Relaxed structures: amorphous SiO2/HfO2 with an oxide layer of 75% In and 25% Sc

Each slab has the added oxide between SiO2 below and HfO2 above. Learned potentials melted, quenched and relaxed it. DFT then relaxed only its middle, for up to 12 steps.

A slab (Hf24In6O108Sc2Si24), relaxed in r2SCAN:
164
Lattice="10.5 0 0 0 10.5 0 0 0 28" pbc="T T F"
O 8.869 8.301 5.153
O 10.175 5.834 5.274
O 0.759 0.532 5.411
O 6.502 7.397 5.4
O 6.655 10.052 5.403
O 6.299 2.237 5.54
O 0.396 3.266 5.456
O 8.28 4 5.555
O 0.887 8.255 5.715
Si 10.03 7.358 5.841
Si 7.415 8.677 5.797
Si 9.808 4.388 5.949
O 5.803 4.938 5.952
Si 6.811 3.659 6.146
Si 0.844 1.93 6.261
Si 6.358 0.833 6.384
Si 0.954 9.727 6.396
Si 6.037 6.415 6.595
O 2.39 1.992 6.824
O 4.859 0.7 7.1
O 2.43 9.941 7.064
O 4.779 7.23 7.237
O 7.738 0.859 7.283
O 9.678 7.114 7.404
O 7.6 8.695 7.44
O 10.159 9.803 7.418
Si 3.263 0.778 7.535
O 10.222 1.77 7.461
O 9.866 4.404 7.564
O 6.827 3.411 7.743
O 7.197 6.24 7.754
Si 9.21 0.554 7.93
Si 8.287 7.394 8.172
O 2.878 5.903 8.305
O 4.265 3.652 8.562
Si 3.914 7.117 8.581
Si 5.825 3.388 9.023
O 3.296 0.915 9.1
O 1.501 3.869 9.087
Si 10.373 4.096 9.055
Si 2.979 4.5 9.118
O 2.948 8.274 9.192
O 9.247 0.466 9.554
O 8.576 7.801 9.727
O 4.967 6.886 9.793
O 5.947 2.054 9.928
O 9.66 2.912 9.881
O 9.843 5.371 9.909
O 6.137 4.619 10.02
O 0.617 8.635 10.38
O 1.17 1.378 10.492
Si 2.703 0.972 10.575
Si 10.042 1.5 10.577
O 3.504 4.867 10.632
Si 2.225 8.497 10.634
Si 4.99 5.541 10.685
Si 9.648 8.178 10.921
O 2.774 9.961 11.175
Si 5.418 1.702 11.447
O 3.757 1.816 11.442
Si 9.543 5.394 11.504
O 5.904 0.19 11.785
O 9.911 6.91 11.889
O 2.649 7.652 11.94
O 9.025 9.282 11.943
O 8.016 5.14 12.028
O 9.689 1.328 12.123
O 0.011 4.333 12.2
O 5.411 5.869 12.183
O 5.849 2.782 12.567
Sc 7.153 9.564 12.761
Si 6.875 5.881 12.884
O 7.25 7.431 13.2
In 3.399 9.086 13.273
In 10.456 10.339 13.334
O 1.997 0.067 13.794
Si 0.238 4.035 13.775
O 1.312 2.852 13.897
O 7.655 0.607 14.105
O 5.343 9.083 14.052
Sc 5.194 3.386 14.284
O 9.344 3.526 14.444
O 6.435 5.273 14.37
O 0.698 5.439 14.437
O 4.245 1.431 14.569
O 10.44 8.525 14.63
In 5.867 0.346 15.104
Hf 2.303 1.687 15.09
O 2.913 7.992 15.097
In 6.46 7.252 15.214
O 10.231 0.767 15.313
Hf 8.596 1.997 15.348
Hf 1.175 7.096 15.345
O 3.487 3.632 15.37
O 6.588 2.775 15.684
O 7.532 8.92 15.77
In 9.736 9.458 16.377
O 2.241 0.255 16.743
O 7.837 5.986 16.85
O 1.864 5.761 16.898
O 5.311 7.835 16.899
In 3.442 9.07 16.879
O 8.131 0.5 17.009
O 1.555 2.715 16.968
O 5.204 0.018 17.102
Hf 3.053 4.165 17.184
Hf 6.939 4.185 17.221
O 5.031 5.01 17.212
O 0.855 8.063 17.204
O 8.747 3.054 17.27
Hf 6.886 9.233 17.671
O 8.837 8.549 18.059
Hf 1.769 1.316 18.41
O 3.545 2.638 18.485
Hf 8.439 1.594 18.62
O 6.556 2.665 18.572
Hf 5.011 6.584 18.603
Hf 1.59 6.763 18.62
O 3.341 7.869 18.571
Hf 5.025 1.347 18.726
Hf 8.447 6.683 18.66
O 10.337 0.76 18.893
O 6.644 7.803 19.041
O 6.861 5.295 19.125
O 3.209 5.396 19.113
O 10.274 5.836 19.088
O 3.328 0.17 19.166
O 6.832 0.187 19.185
O 1.535 1.4 20.777
O 5.039 1.395 20.776
O 8.543 1.399 20.781
O 5.041 6.646 20.786
O 8.546 6.648 20.785
O 1.539 6.651 20.789
O 1.542 4.123 20.985
O 5.038 4.119 20.975
O 8.544 4.122 20.98
O 1.543 9.37 20.977
O 5.044 9.368 20.971
O 8.547 9.371 20.975
Hf 3.292 5.237 21.273
Hf 6.791 5.236 21.266
Hf 10.293 5.239 21.273
Hf 3.293 10.485 21.257
Hf 6.795 10.486 21.26
Hf 10.294 10.49 21.263
Hf 1.54 2.648 22.367
Hf 5.039 2.648 22.362
Hf 8.541 2.65 22.367
Hf 1.544 7.904 22.372
Hf 5.045 7.902 22.367
Hf 8.546 7.902 22.367
O 3.289 1.355 22.728
O 6.79 1.355 22.733
O 10.291 1.357 22.738
O 3.293 6.609 22.743
O 6.796 6.606 22.738
O 10.293 6.609 22.747
O 3.293 3.796 22.8
O 6.788 3.796 22.79
O 10.29 3.799 22.799
O 6.794 9.048 22.788
O 3.296 9.051 22.79
O 10.294 9.053 22.795

A slab (Hf24In6O108Sc2Si24), relaxed in r2SCAN:
164
Lattice="10.5 0 0 0 10.5 0 0 0 29" pbc="T T F"
O 4.819 0.511 5.289
O 5.513 8.206 5.441
O 2.461 5.691 5.452
O 10.147 10.12 5.529
O 2.208 0.648 5.617
O 3.628 3.132 5.643
O 5.112 5.533 5.63
O 7.657 6.452 5.594
O 1.726 8.403 5.556
O 7.354 10.024 5.557
O 10.402 6.494 5.823
Si 5.764 9.775 5.884
Si 3.611 1.467 5.965
Si 6.106 6.777 6.033
Si 1.202 9.896 6.035
Si 3.704 4.766 6.055
Si 1.471 6.856 6.09
Si 8.765 9.824 6.373
Si 8.962 6.721 6.565
O 8.879 8.307 6.97
O 5.441 9.821 7.491
O 8.666 0.412 7.563
O 3.866 1.414 7.566
O 6.324 6.992 7.638
O 1.096 9.805 7.64
O 8.414 3.063 7.711
O 3.632 4.993 7.676
O 1.766 6.825 7.699
O 8.94 5.704 7.844
Si 5.03 0.634 8.383
O 6.371 1.542 8.433
Si 7.987 1.631 8.36
Si 3.048 6.274 8.521
Si 8.961 4.293 8.641
O 4.09 7.516 8.719
O 0.04 3.918 9.002
Si 5.622 7.125 9.061
Si 1.092 10.283 9.157
O 0.949 1.412 9.303
O 5.678 5.6 9.633
O 2.463 9.686 9.715
O 4.727 0.319 9.921
O 8.399 1.505 9.914
O 8.087 4.448 9.986
O 2.689 5.851 10.026
O 10.447 9.486 9.961
Si 0.701 2.833 10.059
O 6.354 8.091 10.125
O 2.004 3.503 10.736
Si 6.722 4.97 10.685
Si 3.509 10.216 10.795
O 8.754 7.973 11.214
Si 2.468 4.958 11.343
Si 8.851 1.515 11.441
O 10.222 2.481 11.371
O 6.004 3.711 11.383
Si 9.85 9.125 11.406
O 2.72 0.951 11.53
Si 7.167 7.769 11.52
O 7.029 6.149 11.757
O 3.955 9.094 11.828
O 9.201 0.017 11.94
O 3.815 4.773 12.271
O 1.387 5.66 12.285
O 8.07 2.218 12.648
O 0.367 8.649 12.602
Si 5.042 3.803 12.688
O 6.745 8.711 12.742
Si 2.884 1.672 12.955
O 4.428 2.291 12.992
O 1.697 2.626 13.475
In 9.999 2.942 13.689
Sc 0.524 6.476 13.759
In 3.676 9.036 13.787
O 9.641 4.983 13.95
O 6.04 4.039 13.965
O 2.812 0.462 14.076
In 6.664 2.016 14.395
O 10.237 0.973 14.483
O 7.238 6.724 14.485
Hf 0.414 9.595 14.466
O 1.994 8.203 14.746
Hf 6.917 8.665 14.781
O 7.391 0.193 15.062
Hf 7.855 5.058 15.1
O 9.49 8.487 15.137
O 8.343 2.963 15.219
O 5.01 8.626 15.187
Sc 1.818 1.792 15.525
O 1.414 5.873 15.475
O 3.34 3.157 15.569
O 0.342 2.951 16.134
O 1.246 10.427 16.186
In 8.929 1.109 16.289
O 5.744 2.214 16.446
O 9.267 5.92 16.471
Si 4.183 2.511 16.73
Hf 2.42 7.294 16.699
Hf 0.359 4.768 16.795
O 7.22 8.142 16.835
O 6.869 4.923 16.912
O 3.074 1.414 17.344
Hf 9.158 7.961 17.282
O 4.047 6.381 17.394
O 0.729 8.004 17.593
O 9.502 9.964 17.578
In 6.066 6.745 17.812
O 3.003 9.015 17.805
O 8.204 2.187 17.942
O 1.78 5.603 17.992
Hf 1.078 10.07 18.073
O 4.388 3.307 18.185
Hf 6.515 3.531 18.244
O 0.4 1.386 18.783
O 10.236 4.291 18.811
O 9.113 7.205 19.122
O 5.572 5.149 19.209
Hf 3.578 5.418 19.259
O 5.507 7.972 19.347
O 4.883 0.627 19.386
Hf 3.307 1.85 19.381
Hf 9.468 2.595 19.408
Hf 4.132 9.28 19.437
In 0.306 6.198 19.618
O 2.34 0.105 19.856
O 7.644 3.57 19.925
O 2.567 3.741 19.926
O 2.388 7.074 19.944
O 3.732 2.008 21.522
O 8.985 2.008 21.54
O 3.728 5.506 21.521
O 8.98 5.511 21.539
O 3.734 9.021 21.523
O 8.989 9.018 21.54
O 1.203 2.008 21.726
O 6.459 2.01 21.732
O 1.2 5.507 21.722
O 6.455 5.512 21.725
O 1.206 9.01 21.727
O 6.46 9.013 21.731
Hf 2.32 0.26 22.008
Hf 7.574 0.261 22.025
Hf 2.316 3.758 22.005
Hf 7.57 3.76 22.021
Hf 2.315 7.259 22.004
Hf 7.57 7.261 22.022
Hf 4.98 2.009 23.112
Hf 10.237 2.006 23.122
Hf 4.978 5.509 23.11
Hf 10.234 5.506 23.121
Hf 4.982 9.013 23.11
Hf 10.239 9.008 23.122
O 0.886 0.257 23.543
O 3.689 0.265 23.483
O 6.129 0.26 23.544
O 8.943 0.26 23.501
O 0.882 3.757 23.54
O 3.685 3.761 23.479
O 6.125 3.763 23.54
O 8.939 3.759 23.495
O 0.882 7.254 23.538
O 3.686 7.262 23.473
O 6.125 7.26 23.541
O 8.94 7.26 23.496

A slab (Hf24In6O108Sc2Si24), relaxed in r2SCAN:
164
Lattice="10.5 0 0 0 10.5 0 0 0 29" pbc="T T F"
O 3.666 2.724 5.432
O 3.032 5.545 5.355
O 1.016 7.548 5.39
O 10.329 9.98 5.58
O 8.821 7.913 5.656
O 4.324 0.111 5.816
O 6.169 8.656 5.78
O 1.853 0.997 5.963
O 6.963 6.157 6.02
Si 2.386 6.914 6.037
O 3.54 8.05 6.018
O 9.912 2.078 6.077
Si 3.625 4.202 6.122
Si 10.304 8.427 6.059
Si 3.38 1.358 6.284
Si 7.364 7.682 6.324
Si 0.332 0.782 6.399
Si 4.714 9.126 6.361
O 7.902 3.769 6.508
O 5.187 4.408 6.489
O 10.488 4.592 6.8
Si 9.413 3.357 6.944
Si 6.7 4.818 6.866
O 2.556 3.998 7.345
O 1.871 6.428 7.521
O 10.494 8.426 7.689
Si 1.29 4.928 7.757
O 3.558 1.579 7.89
O 7.48 7.823 7.923
O 0.295 0.471 8.002
O 4.841 9.188 7.963
O 9.469 2.91 8.505
O 6.757 5.049 8.477
Si 10.331 9.633 8.778
O 4.723 3.605 9.105
O 8.723 9.701 9.087
Si 4.232 2.052 9.243
O 0.804 4.768 9.255
Si 7.83 8.39 9.387
Si 5.592 4.863 9.543
Si 5.112 9.701 9.483
O 5.308 0.831 9.562
O 4.662 6.161 9.609
Si 10.076 3.83 9.767
O 6.444 8.91 10.063
O 0.325 9.538 10.344
O 3.073 1.954 10.363
O 8.545 7.357 10.444
O 3.974 9.131 10.499
O 0.282 2.765 10.697
O 9.184 4.858 10.668
O 6.299 4.489 10.935
In 4.499 7.13 11.305
Si 9.207 6.256 11.517
Si 10.265 9.919 11.867
Si 3.286 2.122 11.954
O 0.229 6.651 12.041
O 9.915 0.97 12.146
Si 0.256 2.348 12.24
O 4.095 3.492 12.161
Si 5.536 4.191 12.323
O 2.773 7.552 12.461
O 4.147 0.951 12.593
In 3.543 9.575 12.562
O 1.837 2.147 12.689
O 9.067 9.172 12.682
O 1.22 9.781 12.671
O 5.119 5.646 12.867
O 8.281 6.237 12.88
O 5.254 8.238 12.971
O 6.599 3.318 13.138
Si 1.428 6.883 13.153
O 10.244 3.425 13.282
In 7.352 8.052 13.414
O 2.045 5.586 13.849
Si 1.239 9.549 14.323
O 1.004 7.941 14.351
Si 6.699 2.474 14.522
Sc 4.593 6.776 14.468
O 8.055 1.629 14.569
In 1.218 3.923 14.668
O 2.749 10.095 14.664
O 5.424 1.57 14.797
O 6.89 9.436 14.932
O 0.141 10.437 15.033
O 6.564 6.71 15.101
Sc 8.157 5.213 15.185
Hf 8.648 10.373 15.195
O 2.989 3.155 15.467
O 6.809 3.72 15.59
Hf 3.711 1.207 15.657
O 9.931 4.429 15.692
O 3.559 7.657 15.804
O 9.03 8.3 15.911
In 6.878 8.154 16.666
O 2.135 1.532 17.095
O 4.447 10.335 17.072
O 8.601 0.011 17.193
O 7.925 5.339 17.221
O 4.881 2.279 17.287
O 4.724 4.831 17.448
In 10.09 3.486 17.537
O 1.472 4.506 17.467
Hf 3.34 8.679 17.454
O 1.381 9.412 17.516
O 8.241 2.617 17.613
Hf 3.154 3.355 17.716
Hf 6.509 3.639 17.702
Hf 9.899 8.827 17.666
O 5.268 7.757 17.966
O 10.392 7.022 18.391
O 8.049 7.967 18.425
O 2.879 7.135 18.721
Hf 1.505 0.66 18.841
O 10.37 1.884 18.818
Hf 4.919 0.848 18.93
Hf 4.711 6.115 18.948
Hf 8.479 6.141 18.947
Hf 8.287 1.038 18.953
Hf 1.374 5.83 18.977
O 6.482 2.237 19.224
O 3.137 2.031 19.272
O 3.136 4.715 19.448
O 10.032 4.749 19.396
O 6.598 5.078 19.355
O 3.24 9.933 19.383
O 10.038 9.97 19.401
O 6.628 10.227 19.356
O 1.361 0.702 21.061
O 4.868 0.704 21.056
O 8.371 0.698 21.065
O 1.357 5.949 21.062
O 4.866 5.949 21.058
O 8.363 5.948 21.061
O 4.869 8.679 21.241
O 1.361 3.424 21.25
O 4.864 3.427 21.251
O 8.362 3.42 21.251
O 1.365 8.677 21.253
O 8.371 8.674 21.253
Hf 3.112 4.545 21.543
Hf 6.615 4.545 21.545
Hf 10.11 4.543 21.543
Hf 3.118 9.796 21.539
Hf 6.622 9.796 21.54
Hf 10.118 9.797 21.551
Hf 1.363 1.96 22.642
Hf 4.865 1.962 22.64
Hf 8.364 1.96 22.646
Hf 1.362 7.211 22.642
Hf 4.865 7.214 22.635
Hf 8.364 7.209 22.643
O 3.12 0.672 23.007
O 6.616 0.673 23.009
O 10.118 0.671 23.022
O 3.113 5.924 23.008
O 6.615 5.923 23.014
O 10.112 5.92 23.014
O 3.113 3.113 23.07
O 6.613 3.114 23.075
O 10.112 3.112 23.071
O 3.119 8.363 23.064
O 6.613 8.364 23.065
O 10.115 8.361 23.078

A slab (Hf24In6O108Sc2Si24), relaxed in r2SCAN:
164
Lattice="10.5 0 0 0 10.5 0 0 0 29" pbc="T T F"
O 9.397 2.346 5.291
O 0.727 4.237 5.324
O 8.346 4.826 5.298
Si 9.644 3.925 5.692
O 1.41 1.772 5.76
O 10.32 10.194 5.782
O 6.551 6.678 5.904
O 3.377 3.662 5.968
Si 10.37 1.303 6.077
Si 1.814 3.294 6.171
O 2.364 9.515 6.285
Si 7.235 5.285 6.414
O 4.699 8.564 6.51
O 6.019 4.172 6.559
Si 0.819 9.331 6.736
O 4.219 6.012 6.829
Si 5.361 7.169 6.896
Si 4.443 4.417 6.952
O 0.429 7.787 7.065
O 9.6 4.135 7.279
Si 3.451 9.07 7.414
O 9.992 1.498 7.658
O 1.483 3.366 7.769
O 7.773 5.666 7.924
O 0.869 9.965 8.236
O 2.749 7.837 8.251
Si 0.24 4.218 8.398
Si 1.226 7.245 8.413
O 5.928 7.349 8.424
O 4.053 10.207 8.417
O 4.112 3.984 8.477
O 0.948 5.666 8.509
Si 10.428 0.563 8.912
Si 7.052 6.374 9.169
O 6.465 0.325 9.355
O 9.081 0.083 9.697
O 9.945 3.82 9.706
Si 5.019 10.188 9.709
O 0.417 7.78 9.771
Si 4.682 4.463 9.915
O 6.124 5.23 9.924
O 0.821 1.413 9.969
O 8.307 6.991 10.039
O 5.269 8.759 10.447
Si 7.678 0.441 10.462
O 3.581 5.36 10.7
O 4.252 0.557 10.835
O 4.952 3.078 10.769
Si 9.79 7.191 10.792
O 7.591 1.846 11.213
Si 9.773 4.252 11.249
O 10.397 5.769 11.375
Si 0.989 1.774 11.548
Si 4.103 1.922 11.62
O 7.378 9.784 11.59
O 2.545 2.301 11.755
O 8.273 4.446 11.751
Si 6.15 8.74 11.822
O 0.117 3.089 12.006
Sc 6.76 3.33 12.168
O 9.623 8.082 12.177
Si 3.687 5.641 12.311
O 6.674 7.287 12.273
O 0.652 0.474 12.386
O 3.559 7.225 12.605
O 4.96 4.782 12.869
O 5.147 9.234 13.001
O 4.817 1.977 13.091
O 2.429 4.984 13.17
In 8.192 7.257 13.59
In 0.08 9.512 13.603
Si 4.185 8.177 13.786
O 7.684 3.196 14.08
In 3.713 3.544 14.171
O 9.263 5.562 14.219
Sc 0.933 5.723 14.378
O 3.058 9.159 14.459
O 0.662 7.726 14.609
O 10.394 3.335 14.838
Si 8.935 4.043 14.768
O 8.156 8.947 14.811
O 2.602 1.95 14.869
O 4.892 7.223 14.872
O 0.52 0.162 15.319
Hf 3.923 0.385 15.299
O 5.657 9.905 15.416
O 4.811 4.144 15.832
In 6.752 2.672 15.923
O 2.024 5.267 15.908
Si 7.161 9.722 15.876
Hf 0.908 2.014 16.079
O 7.835 0.724 16.275
O 8.299 4.194 16.252
In 4.066 6.074 16.299
In 1.503 8.792 16.254
O 4.974 1.715 16.385
O 2.851 10.33 16.875
O 2.773 7.417 17.388
O 7.283 9.117 17.415
O 0.147 3.924 17.521
O 2.504 2.268 17.607
O 10.377 9.085 17.559
O 10.32 1.382 17.694
O 7.195 6.411 17.7
Hf 4.311 3.137 17.78
O 6.4 3.503 17.869
O 10.372 6.481 17.882
Hf 8.761 5.235 18.017
Hf 8.945 10.402 17.976
O 3.674 5.004 18.127
Hf 1.59 5.29 18.106
Hf 2.94 0.375 18.855
Hf 7.058 7.74 19.134
O 4.41 9.547 19.134
Hf 0.146 2.759 19.303
Hf 3.44 7.849 19.344
Hf 0.008 7.994 19.31
O 1.802 9.224 19.323
O 4.962 1.865 19.372
O 8.671 3.752 19.38
Hf 6.997 2.543 19.452
O 8.735 9.062 19.5
O 8.378 1.157 19.573
O 1.459 4.105 19.669
O 5.225 6.931 19.732
O 8.629 6.547 19.795
O 1.646 6.69 19.777
O 1.473 1.292 19.88
O 3.341 2.586 21.448
O 6.841 2.588 21.449
O 10.335 2.59 21.45
O 3.341 7.838 21.46
O 6.842 7.84 21.462
O 10.334 7.841 21.463
O 3.343 0.059 21.646
O 6.844 0.06 21.649
O 10.342 0.061 21.649
O 3.344 5.312 21.652
O 6.845 5.313 21.654
O 10.344 5.314 21.656
Hf 1.593 1.175 21.931
Hf 5.095 1.174 21.931
Hf 8.592 1.178 21.934
Hf 1.593 6.427 21.945
Hf 5.095 6.426 21.945
Hf 8.593 6.43 21.949
Hf 3.344 3.837 23.034
Hf 6.844 3.837 23.037
Hf 10.343 3.838 23.038
Hf 3.343 9.093 23.041
Hf 6.843 9.092 23.043
Hf 10.342 9.094 23.044
O 1.592 2.544 23.402
O 5.093 2.543 23.404
O 8.591 2.545 23.409
O 1.59 7.798 23.416
O 5.092 7.797 23.417
O 8.59 7.798 23.424
O 1.597 4.985 23.468
O 5.093 4.984 23.467
O 8.595 4.986 23.469
O 1.594 10.24 23.462
O 5.092 10.24 23.463
O 8.593 10.241 23.465

A slab (Hf24In6O108Sc2Si24), relaxed in r2SCAN:
164
Lattice="10.5 0 0 0 10.5 0 0 0 29" pbc="T T F"
O 9.19 0.723 5.389
O 6.332 1.3 5.368
O 3.861 0.31 5.532
O 1.359 10.039 5.615
O 3.289 8.157 5.795
O 3.444 5.372 5.948
Si 7.74 1.018 6.143
Si 4.929 1.329 6.222
Si 2.856 9.693 6.178
Si 10.483 0.13 6.26
O 4.402 2.863 6.302
Si 3.821 6.833 6.574
O 5.456 6.79 6.592
O 1.947 3.514 6.947
Si 3.469 4.04 6.897
O 7.414 4.981 6.861
O 7.447 10.14 6.925
O 8.003 7.577 6.957
O 0.426 1.409 7.13
O 7.867 2.301 7.129
O 9.841 3.925 7.096
O 9.927 9.384 7.133
Si 6.879 6.454 7.286
Si 0.567 2.962 7.522
Si 8.284 3.799 7.557
Si 8.409 9.022 7.562
O 5.157 0.792 7.756
O 3.045 9.826 7.808
O 3.082 6.84 8.053
O 3.98 4.497 8.403
O 5.314 8.679 8.576
Si 4.472 10.071 8.581
O 6.716 6.516 8.905
O 0.556 2.949 9.14
O 8.104 3.951 9.149
Si 3.364 5.771 9.231
O 8.279 9.181 9.155
Si 5.711 7.489 9.707
O 2.013 5.239 9.932
O 4.118 0.183 10.023
O 4.441 6.574 10.182
In 7.257 1.189 10.304
Si 0.891 4.105 10.294
Si 8.699 3.803 10.643
O 9.946 4.822 10.555
Si 8.272 8.596 10.694
O 9.098 2.215 10.802
O 6.706 8.007 10.917
O 1.495 0.401 11.082
O 9.521 7.7 11.127
Si 3.078 0.24 11.344
O 8.164 10.05 11.468
O 1.236 3.38 11.676
O 7.606 4.056 11.806
O 3.529 1.601 12.118
O 3.464 9.376 12.072
In 0.216 1.556 12.176
O 7.094 1.553 12.594
O 5.24 3.489 12.629
Si 10.089 7.062 12.672
O 0.529 5.665 12.827
Si 6.804 3.188 12.955
Si 7.998 0.181 13.063
Si 3.913 2.711 13.21
O 8.6 6.742 13.217
O 0.584 8.184 13.235
O 9.479 0.553 13.472
O 2.742 3.8 13.539
Si 1.138 4.279 13.513
In 6.812 7.63 13.661
In 2.622 8.502 13.665
O 0.021 3.07 13.806
O 4.743 7.49 13.838
O 7.137 9.63 13.847
O 7.198 3.501 14.467
O 4.406 1.981 14.565
O 2.649 10.216 14.995
O 1.119 4.732 15.203
O 2.55 7.115 15.244
O 6.624 6.691 15.525
O 9.516 7.347 15.632
Hf 4.532 6.859 15.746
Hf 10.135 3.121 15.902
In 5.73 3.255 15.936
O 4.302 4.787 15.893
Hf 4.349 0.323 15.993
O 6.382 0.811 15.97
O 1.386 2.128 16.195
Hf 0.818 6.688 16.205
O 9.029 1.497 16.271
Sc 1.294 0.044 16.473
O 4.603 8.839 16.53
Sc 2.675 3.778 16.638
O 9.316 4.826 16.634
Hf 8.187 6.469 16.779
Si 7.585 1.208 16.97
O 4.273 2.074 17.069
O 1.092 8.556 17.065
O 7.103 2.707 17.525
O 2.917 0.139 17.696
O 1.784 5.536 17.658
O 6.654 5.289 17.818
O 4.329 6.685 17.981
O 0.114 3.236 18.092
O 9.996 6.851 18.145
O 7.756 0.129 18.151
O 7.02 7.647 18.167
O 0.142 0.019 18.351
O 3.379 3.69 18.566
In 3.724 8.82 18.565
Si 5.856 6.52 18.755
Hf 0.183 8.586 18.935
Hf 10.493 5.042 18.993
Hf 3.808 1.66 19.077
O 5.077 10.379 19.159
Hf 10.484 1.678 19.334
Hf 7.012 3.808 19.296
Hf 3.26 5.415 19.428
Hf 6.95 9.349 19.395
O 8.643 4.931 19.655
O 1.979 8.044 19.688
O 1.876 1.999 19.823
O 8.663 2.427 19.847
O 5.416 5.287 19.811
O 5.397 7.865 19.828
O 5.43 2.572 19.852
O 8.836 8.658 19.856
O 1.55 4.946 20.186
O 0.051 1.193 21.443
O 3.547 1.194 21.445
O 7.05 1.193 21.444
O 0.051 6.444 21.448
O 3.548 6.443 21.448
O 7.047 6.445 21.448
O 0.048 3.715 21.636
O 3.549 3.715 21.641
O 7.049 3.715 21.639
O 0.049 8.965 21.639
O 3.552 8.968 21.637
O 7.048 8.965 21.642
Hf 1.798 2.597 21.929
Hf 5.299 2.598 21.929
Hf 8.799 2.597 21.928
Hf 1.8 7.848 21.932
Hf 5.298 7.846 21.934
Hf 8.799 7.847 21.933
Hf 0.05 5.181 23.026
Hf 3.548 5.181 23.03
Hf 7.049 5.181 23.027
Hf 0.05 10.432 23.025
Hf 3.55 10.432 23.026
Hf 7.05 10.431 23.027
O 1.798 1.221 23.401
O 5.3 1.216 23.396
O 8.799 1.217 23.397
O 1.799 6.472 23.404
O 5.296 6.467 23.404
O 8.799 6.468 23.402
O 1.796 4.03 23.455
O 5.3 4.026 23.458
O 8.8 4.028 23.456
O 1.8 9.281 23.454
O 5.298 9.275 23.463
O 8.8 9.278 23.459

A slab (Hf24In6O108Sc2Si24), relaxed in r2SCAN:
164
Lattice="10.5 0 0 0 10.5 0 0 0 29" pbc="T T F"
O 3.067 4.83 5.29
O 5.625 4.54 5.41
O 4.667 7.1 5.358
O 2.52 8.545 5.485
O 5.421 1.825 5.671
O 1.335 2.779 5.7
O 0.708 10.421 5.743
Si 4.436 5.567 5.804
O 0.04 7.7 5.82
O 4.965 9.688 5.803
O 9.241 5.176 5.931
Si 4.02 8.399 6.095
O 3.071 0.876 6.191
O 7.597 3.036 6.169
Si 1.106 8.886 6.203
Si 1.522 1.25 6.306
Si 5.995 3.208 6.275
Si 2.011 4.146 6.332
Si 4.64 0.647 6.437
Si 10.241 6.297 6.598
O 1.077 5.396 6.786
Si 8.636 4.002 6.9
O 4.352 5.691 7.425
O 9.753 3.099 7.641
O 2.792 3.655 7.685
O 3.855 8.33 7.724
O 5.402 3.393 7.799
O 1.316 8.785 7.829
O 1.115 1.322 7.851
O 5.012 0.699 8.021
O 9.558 6.74 8.017
O 7.817 4.798 8.056
Si 4.153 4.334 8.284
Si 10.461 2.067 8.659
Si 2.661 8.774 8.747
Si 8.626 5.834 8.986
O 9.515 0.843 9.253
O 3.02 10.185 9.424
Si 4.311 0.656 9.499
O 7.64 6.874 9.75
O 4.327 4.79 9.794
O 0.569 2.89 9.892
O 2.6 7.632 9.86
O 3.687 2.057 10.111
O 9.533 5.131 10.098
Si 9.309 0.131 10.723
O 5.32 0.31 10.689
O 1.539 5.61 10.999
O 9.912 9.133 11.04
O 5.919 8.409 11.121
O 7.761 10.462 11.079
Si 6.949 7.164 11.187
Si 4.766 5.121 11.307
Si 2.467 6.942 11.308
Si 10.496 5.347 11.37
Si 0.386 2.597 11.463
O 6.258 5.711 11.551
Si 6.319 9.932 11.627
O 10.086 1.224 11.67
Si 3.517 2.399 11.689
O 3.822 6.264 11.897
O 1.909 2.484 12.033
O 4.478 3.682 12.039
O 10.322 3.935 12.182
O 10.128 6.612 12.267
O 7.978 7.764 12.293
Si 9.568 8.139 12.332
O 2.037 8.031 12.371
O 3.854 1.431 12.948
O 6.158 10.235 13.207
O 7.661 2.172 13.316
O 10.154 8.805 13.665
Sc 5.726 1.953 13.796
In 2.003 1.535 14.142
O 10.361 1.599 14.198
In 1.596 8.151 14.333
Si 8.852 2.223 14.385
O 5.455 3.715 14.7
O 1.973 3.513 14.847
O 8.909 3.768 14.916
O 1.653 10.166 14.916
O 8.319 6.242 15.206
O 1.685 6.299 15.276
In 3.63 4.665 15.439
In 6.633 9.993 15.404
Sc 10.066 10.167 15.379
O 5.314 1.068 15.542
In 0.207 4.629 15.514
O 8.411 9.062 15.522
O 8.422 1.186 15.601
Hf 6.962 4.854 15.637
O 5.236 6.064 15.657
Hf 8.598 7.456 16.75
O 0.019 8.451 16.778
O 6.474 8.448 16.971
O 7.11 3.319 17.067
O 3.339 2.967 17.197
O 10.499 3.106 17.217
O 10.224 5.804 17.249
O 3.415 8.181 17.242
O 10.398 0.551 17.325
O 3.345 5.577 17.362
O 3.28 0.499 17.469
O 7.031 5.917 17.45
In 1.599 6.986 17.492
O 6.878 0.602 17.563
Hf 5.005 1.65 17.58
Hf 5.048 6.986 17.565
Hf 8.623 1.782 17.672
Hf 1.634 1.803 17.805
O 8.585 8.476 18.656
Hf 10.354 9.566 18.826
O 5.216 3.197 18.914
Hf 3.412 4.298 18.916
Hf 6.994 4.452 18.904
Hf 10.338 4.495 18.907
Hf 3.344 9.505 18.861
Hf 6.825 9.556 18.888
O 1.536 8.481 19.038
O 8.658 3.172 19.102
O 5.133 8.42 19.137
O 1.66 3.173 19.198
O 5.065 0.449 19.295
O 1.544 0.479 19.343
O 8.689 0.463 19.316
O 1.592 5.682 19.307
O 5.116 5.711 19.277
O 8.669 5.644 19.423
O 3.369 4.545 20.998
O 6.869 4.546 20.997
O 10.372 4.547 20.997
O 3.369 9.795 20.996
O 6.871 9.796 20.994
O 10.371 9.797 20.995
O 3.371 1.823 21.191
O 6.87 1.823 21.189
O 10.372 1.824 21.19
O 3.371 7.071 21.193
O 6.872 7.072 21.189
O 10.371 7.073 21.191
Hf 1.62 0.71 21.48
Hf 5.12 0.71 21.479
Hf 8.621 0.71 21.478
Hf 1.62 5.959 21.482
Hf 5.121 5.959 21.481
Hf 8.621 5.959 21.481
Hf 3.371 3.294 22.581
Hf 6.871 3.294 22.58
Hf 10.372 3.295 22.579
Hf 3.372 8.545 22.581
Hf 6.872 8.545 22.577
Hf 10.371 8.546 22.58
O 1.622 2.148 23.004
O 5.121 2.149 23.004
O 8.62 2.148 23.003
O 1.618 4.59 22.957
O 5.12 4.591 22.956
O 8.621 4.588 22.953
O 1.621 7.398 23.006
O 5.122 7.4 23.003
O 8.621 7.398 23.005
O 1.619 9.84 22.954
O 5.122 9.84 22.953
O 8.619 9.839 22.951
